Relaxed structures: Fm-3m BaTe(100) on Pnma SrCaSn(100)

2 cells of BaTe(100) on 1 of SrCaSn(100), with [011] along [010]; the film is strained by +3.6% and −3.2% in the plane and +0.2% along its normal. The learned potential PET-MAD placed the film on the substrate, for up to three pairs of terminations. DFT then relaxed up to 6 Å on each side of the interface, with the rest of the substrate held and the rest of the film rigid, and the same atoms of each slab alone.

The interface (12 Ba, 12 Ca, 12 Sn, 12 Sr and 12 Te atoms), relaxed in r2SCAN+rVV10:
60
Lattice="5.1412 0 0 0 9.6068 0 0 0 57.6" pbc="T T F"
Sr 1.284 7.885 6.561
Ca 1.282 3.959 7.196
Sn 3.857 5.95 7.815
Sn 1.285 1.097 8.407
Ca 3.857 9.056 9.052
Sr 3.857 3.086 10.021
Sr 1.288 6.578 10.451
Ca 1.284 0.694 11.561
Sn 3.856 8.554 12.262
Sn 1.285 3.751 12.495
Ca 3.856 5.484 13.228
Sr 3.856 1.752 14.301
Sr 1.285 7.855 14.665
Ca 1.285 4.123 15.738
Sn 3.856 5.856 16.471
Sn 1.285 1.053 16.704
Ca 3.856 8.927 17.437
Sr 3.856 3.052 18.51
Sr 1.285 6.555 18.873
Ca 1.285 0.68 19.946
Sn 3.856 8.554 20.679
Sn 1.285 3.751 20.913
Ca 3.856 5.484 21.645
Sr 3.856 1.752 22.718
Sr 1.285 7.855 23.082
Ca 1.285 4.123 24.155
Sn 3.856 5.856 24.888
Sn 1.285 1.053 25.121
Ca 3.856 8.896 25.867
Sr 3.856 3.073 26.898
Sr 1.286 6.485 27.428
Ca 1.286 0.557 28.322
Sn 3.857 8.507 29.057
Sn 1.286 3.705 29.552
Ca 3.857 5.657 30.331
Sr 3.857 1.819 30.615
Ba 1.287 8.442 33.154
Ba 1.287 3.671 33.542
Te 3.857 6.034 33.459
Te 3.857 1.22 33.695
Te 1.288 8.434 36.883
Te 1.288 3.649 37.014
Ba 3.858 6.065 36.978
Ba 3.858 1.215 37.066
Te 3.858 1.239 40.501
Ba 1.288 3.641 40.501
Te 3.858 6.043 40.501
Ba 1.288 8.444 40.501
Ba 3.858 1.239 44.019
Te 1.288 3.641 44.019
Ba 3.858 6.043 44.019
Te 1.288 8.444 44.019
Te 3.862 1.246 47.517
Ba 1.294 3.647 47.539
Te 3.862 6.049 47.517
Ba 1.294 8.45 47.539
Ba 3.864 1.242 50.934
Ba 3.864 6.045 50.934
Te 1.293 3.645 51.014
Te 1.293 8.449 51.014

The strained slab of Fm-3m BaTe(100) alone (12 Ba and 12 Te atoms), relaxed in r2SCAN+rVV10:
24
Lattice="5.1412 0 0 0 9.6068 0 0 0 30.72" pbc="T T F"
Te 3.86 1.251 6.604
Te 3.86 6.053 6.605
Ba 1.289 3.648 6.685
Ba 1.29 8.453 6.686
Ba 3.858 1.245 10.083
Te 1.286 3.649 10.103
Ba 3.857 6.05 10.082
Te 1.286 8.454 10.104
Te 3.855 1.242 13.603
Ba 1.285 3.643 13.603
Te 3.855 6.045 13.603
Ba 1.285 8.447 13.603
Ba 3.855 1.242 17.12
Te 1.285 3.643 17.12
Ba 3.855 6.045 17.12
Te 1.285 8.447 17.12
Te 3.859 1.249 20.619
Ba 1.291 3.649 20.64
Te 3.859 6.052 20.619
Ba 1.291 8.453 20.64
Ba 3.861 1.244 24.036
Ba 3.861 6.048 24.036
Te 1.29 3.648 24.116
Te 1.29 8.451 24.116
